Relaxed point defects in Sr2RuNbO6 (P4/mbm)

Each is one defect in a periodic cell, named by the atoms that it adds and removes. Nearby atoms may have rearranged, and its site needn't be the most stable one. Unless it was free, the lattice is the bulk crystal's, which may come from another functional.

One O vacancy (Nb8O47Ru8Sr16, net moment 9.1 μB), relaxed in r2SCAN:
79
Lattice="-11.2426 0 0 5.6213 5.6213 7.9768 0 22.4851 15.9536" pbc="T T T"
Ru 0 0 0
O -2.818 2.816 2.04
Nb -2.818 2.821 3.989
Nb 2.806 2.819 3.996
O -6.776 3.961 3.976
O -1.155 3.963 3.989
O -3.956 4.476 3.988
Nb -5.611 5.614 3.988
Nb 0.008 5.616 3.996
O -9.579 4.475 4.109
O -5.616 5.614 5.936
O -0.036 5.637 5.945
Sr -5.665 8.389 6.118
Sr 2.813 5.624 6.184
Sr -2.819 5.68 6.191
Sr -0.043 8.414 6.192
O 1.516 6.893 7.977
O -4.159 6.985 7.977
O -6.925 7.128 7.977
O -1.321 7.166 7.977
Ru 2.811 8.432 7.977
Ru -3.018 8.622 7.977
O 1.241 9.682 7.977
O -7.068 9.894 7.977
O -1.627 10.039 7.977
Ru -5.431 11.035 7.977
Sr -5.665 8.389 9.836
Sr -0.043 8.414 9.762
Sr -8.373 11.235 9.763
Sr -2.777 11.276 9.869
O -2.921 8.531 10.03
O -5.523 11.133 10.03
O -0.018 11.25 10.02
O -8.416 14.017 10.009
O -2.803 14.036 10.02
O -9.579 15.717 11.845
O -1.649 12.405 11.995
O 3.969 12.4 11.965
O -4.471 12.898 11.953
O 1.153 12.898 11.965
Nb -8.437 14.061 11.957
Nb -2.818 14.063 11.964
O -6.776 15.203 11.978
O -1.155 15.206 11.965
O -3.956 15.719 11.965
Nb -5.611 16.857 11.966
O -2.818 14.058 13.913
O 2.701 14.152 13.901
O 0.099 16.754 13.901
O -5.639 16.871 13.911
Sr 2.844 16.897 14.061
Sr -5.601 19.694 14.116
Sr -2.752 16.856 14.167
Sr -0.018 19.631 14.169
Ru 5.596 16.871 15.954
O 1.608 18.047 15.954
O -4.044 18.07 15.954
O -1.266 18.354 15.954
O -6.807 18.488 15.954
Ru -2.815 19.648 15.954
Ru 2.818 19.649 15.954
O -4.349 20.947 15.954
O 1.25 20.915 15.954
O -1.539 21.19 15.954
O -7.226 21.252 15.954
Ru -5.647 22.48 15.954
Sr -0.018 19.631 17.738
Sr -8.44 22.544 17.74
Sr -2.808 22.488 17.747
Sr -5.601 19.694 17.791
O -5.658 22.501 17.986
O 0.005 22.478 17.994
Nb -5.613 22.48 19.934
O -1.649 23.647 19.912
O 3.969 23.643 19.942
O 1.153 24.141 19.943
O -4.471 24.141 19.955
O -2.803 25.278 21.888
O 2.827 25.26 21.898
